Relaxed structures: P-3m1 Pr2O2Se(01-11) on Pm-3m SrTiO3(100)

2 cells of Pr2O2Se(01-11) on 4 of SrTiO3(100), with [2-1-10] along [010]; the film is strained by −1.1% and −3.1% in the plane and +1.8% along its normal. The learned potential PET-MAD placed the film on the substrate, for up to three pairs of terminations. DFT then relaxed up to 6 Å on each side of the interface, with the rest of the substrate held and the rest of the film rigid, and the same atoms of each slab alone.

The interface (84 O, 24 Pr, 12 Se, 20 Sr and 20 Ti atoms), relaxed in r2SCAN+rVV10:
160
Lattice="3.902 0 0 0 15.6079 0 0 0 50.4" pbc="T T F"
O 1.948 1.948 6.726
O 1.948 5.85 6.726
O 1.948 9.752 6.726
O 1.948 13.654 6.726
Sr 0.004 0.002 6.934
Sr 0.004 3.904 6.934
Sr 0.004 7.806 6.934
Sr 0.004 11.708 6.934
Ti 1.952 1.952 8.626
Ti 1.952 5.854 8.626
Ti 1.952 9.756 8.626
Ti 1.952 13.658 8.626
O 3.901 1.949 8.671
O 1.95 3.9 8.671
O 3.901 5.851 8.671
O 1.95 7.802 8.671
O 3.901 9.753 8.671
O 1.95 11.704 8.671
O 3.901 13.655 8.671
O 1.95 15.606 8.671
O 1.95 1.949 10.637
O 1.95 5.851 10.637
O 1.95 9.753 10.637
O 1.95 13.655 10.637
Sr 0.002 0.001 10.679
Sr 0.002 3.903 10.679
Sr 0.002 7.805 10.679
Sr 0.002 11.707 10.679
O 1.951 0 12.572
O 0 1.951 12.572
Ti 1.951 1.951 12.572
O 1.951 3.902 12.572
O 0 5.853 12.572
Ti 1.951 5.853 12.572
O 1.951 7.804 12.572
O 0 9.755 12.572
Ti 1.951 9.755 12.572
O 1.951 11.706 12.572
O 0 13.657 12.572
Ti 1.951 13.657 12.572
Sr 0 0 14.523
O 1.951 1.951 14.523
Sr 0 3.902 14.523
O 1.951 5.853 14.523
Sr 0 7.804 14.523
O 1.951 9.755 14.523
Sr 0 11.706 14.523
O 1.951 13.657 14.523
O 1.951 0 16.474
O 0 1.951 16.474
Ti 1.951 1.951 16.474
O 1.951 3.902 16.474
O 0 5.853 16.474
Ti 1.951 5.853 16.474
O 1.951 7.804 16.474
O 0 9.755 16.474
Ti 1.951 9.755 16.474
O 1.951 11.706 16.474
O 0 13.657 16.474
Ti 1.951 13.657 16.474
Sr 0 0 18.425
O 1.951 1.951 18.425
Sr 0 3.902 18.425
O 1.951 5.853 18.425
Sr 0 7.804 18.425
O 1.951 9.755 18.425
Sr 0 11.706 18.425
O 1.951 13.657 18.425
O 1.972 3.892 20.321
O 1.935 11.696 20.322
O 0.059 1.935 20.359
Ti 1.963 1.986 20.372
O 3.897 5.848 20.362
Ti 1.923 5.874 20.364
O 1.928 7.792 20.436
O 3.847 9.739 20.358
Ti 1.933 9.789 20.372
O 0.01 13.652 20.362
Ti 1.968 13.678 20.364
O 1.979 15.595 20.436
O 2.138 2.052 22.324
Sr 0.006 3.934 22.318
O 1.933 5.703 22.314
O 1.765 9.854 22.323
Sr 3.894 11.738 22.319
O 1.972 13.506 22.314
Sr 0.094 0.048 22.37
Sr 3.805 7.852 22.37
O 3.878 5.822 24.102
O 0.025 13.627 24.104
O 0.259 1.942 24.181
Ti 1.781 5.915 24.192
O 1.922 7.75 24.178
O 3.643 9.746 24.18
Ti 2.12 13.72 24.192
O 1.981 15.555 24.176
Ti 2.099 2.042 24.256
Ti 1.802 9.846 24.256
O 2.112 3.901 24.596
O 1.791 11.704 24.595
O 2.579 1.664 26.129
O 1.321 9.468 26.129
Pr 0.675 0.578 26.756
Pr 3.225 8.382 26.756
Pr 2.864 3.797 27.025
Se 1.161 6.103 26.955
Pr 1.036 11.601 27.024
Se 2.738 13.907 26.955
O 0.842 2.731 27.877
O 3.058 10.535 27.876
O 0.888 0.145 29.117
O 3.011 7.949 29.117
Pr 1.04 6.878 29.964
Pr 2.859 14.682 29.964
Se 2.931 4.569 30.078
Se 0.968 12.373 30.077
Pr 0.93 2.264 30.219
Pr 2.969 10.068 30.218
O 2.878 1.189 31.05
O 1.022 8.993 31.049
O 0.972 6.408 32.325
O 2.923 14.212 32.325
Pr 2.924 5.315 33.142
Pr 0.973 13.119 33.142
Se 0.974 3.023 33.276
Se 2.925 10.827 33.276
Pr 2.928 0.727 33.412
Pr 0.977 8.531 33.412
O 2.927 7.439 34.231
O 0.976 15.242 34.231
O 2.923 4.884 35.509
O 0.972 12.688 35.509
Pr 0.973 3.791 36.327
Pr 2.924 11.595 36.327
Se 2.925 1.499 36.46
Se 0.974 9.303 36.46
Pr 2.928 7.007 36.596
Pr 0.977 14.811 36.596
O 0.976 5.915 37.415
O 2.927 13.718 37.415
O 0.972 3.36 38.693
O 2.923 11.164 38.693
Pr 2.922 2.266 39.498
Pr 0.971 10.07 39.498
Se 2.923 7.754 39.659
Se 0.972 15.558 39.659
Pr 0.973 5.454 39.831
Pr 2.924 13.258 39.831
O 2.926 4.377 40.656
O 0.975 12.181 40.656
O 2.924 1.761 41.809
O 0.973 9.565 41.809
Pr 0.971 0.712 42.632
Pr 2.922 8.516 42.632
Pr 2.925 3.861 43.036
Pr 0.974 11.665 43.036
Se 0.972 6.252 43.112
Se 2.923 14.056 43.112
O 0.975 2.764 43.645
O 2.926 10.568 43.645

The strained slab of P-3m1 Pr2O2Se(01-11) alone (24 O, 24 Pr and 12 Se atoms), relaxed in r2SCAN+rVV10:
60
Lattice="3.902 0 0 0 15.6079 0 0 0 30.72" pbc="T T F"
O 2.925 1.787 6.622
O 0.974 9.591 6.622
Se 0.974 6.106 7.209
Se 2.925 13.91 7.209
Pr 0.974 0.706 7.266
Pr 2.925 8.51 7.266
Pr 2.925 3.834 7.661
Pr 0.974 11.638 7.661
O 0.974 2.786 8.471
O 2.925 10.59 8.471
O 0.974 0.156 9.606
O 2.925 7.96 9.606
Pr 0.974 6.879 10.41
Pr 2.925 14.683 10.41
Se 2.925 4.577 10.609
Se 0.974 12.381 10.609
Pr 0.974 2.259 10.762
Pr 2.925 10.062 10.762
O 2.926 1.175 11.545
O 0.975 8.979 11.545
O 0.972 6.416 12.82
O 2.923 14.22 12.82
Pr 2.924 5.322 13.637
Pr 0.973 13.126 13.637
Se 0.974 3.03 13.77
Se 2.925 10.834 13.77
Pr 2.928 0.735 13.907
Pr 0.977 8.538 13.907
O 2.927 7.446 14.726
O 0.976 15.25 14.726
O 2.923 4.891 16.004
O 0.972 12.695 16.004
Pr 0.973 3.798 16.821
Pr 2.924 11.602 16.821
Se 2.925 1.506 16.954
Se 0.974 9.31 16.954
Pr 2.928 7.014 17.091
Pr 0.977 14.818 17.091
O 0.976 5.922 17.91
O 2.927 13.726 17.91
O 0.972 3.367 19.188
O 2.923 11.171 19.188
Pr 2.922 2.273 19.992
Pr 0.971 10.077 19.992
Se 2.923 7.761 20.153
Se 0.972 15.565 20.153
Pr 0.973 5.462 20.326
Pr 2.924 13.266 20.326
O 2.926 4.385 21.15
O 0.975 12.188 21.15
O 2.924 1.769 22.303
O 0.973 9.573 22.303
Pr 0.971 0.72 23.127
Pr 2.922 8.524 23.127
Pr 2.925 3.869 23.531
Pr 0.974 11.673 23.531
Se 0.972 6.26 23.607
Se 2.923 14.063 23.607
O 0.975 2.771 24.14
O 2.926 10.575 24.14

The interface (84 O, 24 Pr, 12 Se, 20 Sr and 20 Ti atoms), relaxed in r2SCAN+rVV10:
160
Lattice="3.902 0 0 0 15.6079 0 0 0 50.4" pbc="T T F"
O 1.989 0.034 6.617
O 0.046 1.979 6.623
O 1.989 3.936 6.617
O 0.046 5.881 6.623
O 1.989 7.838 6.617
O 0.046 9.783 6.623
O 1.989 11.74 6.617
O 0.046 13.685 6.623
Ti 1.89 1.905 6.711
Ti 1.89 5.807 6.711
Ti 1.89 9.709 6.711
Ti 1.89 13.611 6.711
Sr 3.867 3.886 8.451
Sr 3.867 7.788 8.451
Sr 3.867 11.69 8.451
Sr 3.867 15.592 8.451
O 1.97 1.957 8.551
O 1.97 5.859 8.551
O 1.97 9.761 8.551
O 1.97 13.663 8.551
O 1.979 0.001 10.502
Ti 1.908 1.948 10.519
O 0.022 1.952 10.502
O 1.979 3.902 10.502
Ti 1.908 5.85 10.519
O 0.022 5.854 10.502
O 1.979 7.804 10.502
O 0.022 9.755 10.502
Ti 1.908 9.752 10.519
O 1.979 11.706 10.502
O 0.022 13.658 10.502
Ti 1.908 13.654 10.519
Sr 0 0 12.441
O 1.951 1.951 12.441
Sr 0 3.902 12.441
O 1.951 5.853 12.441
Sr 0 7.804 12.441
O 1.951 9.755 12.441
Sr 0 11.706 12.441
O 1.951 13.657 12.441
O 1.951 0 14.392
O 0 1.951 14.392
Ti 1.951 1.951 14.392
O 1.951 3.902 14.392
O 0 5.853 14.392
Ti 1.951 5.853 14.392
O 1.951 7.804 14.392
O 0 9.755 14.392
Ti 1.951 9.755 14.392
O 1.951 11.706 14.392
O 0 13.657 14.392
Ti 1.951 13.657 14.392
Sr 0 0 16.343
O 1.951 1.951 16.343
Sr 0 3.902 16.343
O 1.951 5.853 16.343
Sr 0 7.804 16.343
O 1.951 9.755 16.343
Sr 0 11.706 16.343
O 1.951 13.657 16.343
O 1.951 0 18.294
O 0 1.951 18.294
Ti 1.951 1.951 18.294
O 1.951 3.902 18.294
O 0 5.853 18.294
Ti 1.951 5.853 18.294
O 1.951 7.804 18.294
O 0 9.755 18.294
Ti 1.951 9.755 18.294
O 1.951 11.706 18.294
O 0 13.657 18.294
Ti 1.951 13.657 18.294
Sr 0.014 0.002 20.193
O 1.928 1.959 20.24
Sr 3.882 3.9 20.199
O 1.88 5.847 20.236
Sr 3.886 7.805 20.194
O 1.974 9.763 20.241
Sr 0.018 11.704 20.199
O 2.022 13.65 20.237
O 1.984 0.003 22.163
Ti 1.951 1.958 22.239
O 3.873 1.97 22.186
O 1.905 3.904 22.196
Ti 1.869 5.846 22.227
O 3.8 5.843 22.167
O 1.919 7.807 22.164
O 0.03 9.774 22.187
Ti 1.949 9.762 22.239
O 1.998 11.708 22.197
O 0.102 13.647 22.168
Ti 2.03 13.65 22.227
Sr 0.101 0 23.862
Sr 3.828 3.901 23.944
Sr 3.799 7.803 23.862
Sr 0.071 11.705 23.944
O 1.854 1.945 24.18
O 1.677 5.858 24.158
O 2.049 9.749 24.181
O 2.224 13.663 24.159
O 3.138 7.434 26.172
O 0.758 15.239 26.172
Pr 1.189 6.326 26.797
Pr 2.707 14.13 26.796
Se 3.046 3.989 26.924
Se 0.85 11.793 26.924
Pr 0.996 1.695 27.145
Pr 2.9 9.499 27.142
O 2.868 0.653 27.973
O 1.028 8.457 27.972
O 1.032 5.832 29.173
O 2.864 13.636 29.173
Pr 2.969 4.764 29.996
Pr 0.926 12.568 29.995
Se 0.981 2.452 30.136
Se 2.914 10.256 30.135
Pr 2.9 0.142 30.289
Pr 0.996 7.946 30.289
O 2.952 6.872 31.104
O 0.944 14.675 31.104
O 2.921 4.291 32.372
O 0.97 12.095 32.372
Pr 0.971 3.198 33.189
Pr 2.922 11.002 33.189
Se 2.923 0.906 33.322
Se 0.972 8.71 33.322
Pr 2.926 6.414 33.459
Pr 0.975 14.218 33.459
O 0.974 5.322 34.278
O 2.925 13.126 34.278
O 0.97 2.767 35.556
O 2.921 10.571 35.556
Pr 2.922 1.674 36.373
Pr 0.971 9.478 36.373
Se 2.923 7.186 36.506
Se 0.972 14.99 36.506
Pr 0.975 4.89 36.643
Pr 2.926 12.694 36.643
O 2.925 3.797 37.462
O 0.974 11.601 37.462
O 2.921 1.243 38.74
O 0.97 9.047 38.74
Pr 0.969 0.149 39.544
Pr 2.92 7.953 39.544
Se 0.97 5.637 39.705
Se 2.921 13.441 39.705
Pr 2.922 3.337 39.878
Pr 0.971 11.141 39.878
O 0.974 2.26 40.702
O 2.925 10.064 40.702
O 2.922 7.448 41.855
O 0.972 15.252 41.855
Pr 0.969 6.399 42.679
Pr 2.92 14.203 42.679
Pr 0.972 1.744 43.083
Pr 2.923 9.548 43.083
Se 2.921 4.135 43.159
Se 0.97 11.939 43.159
O 2.924 0.647 43.692
O 0.973 8.451 43.692
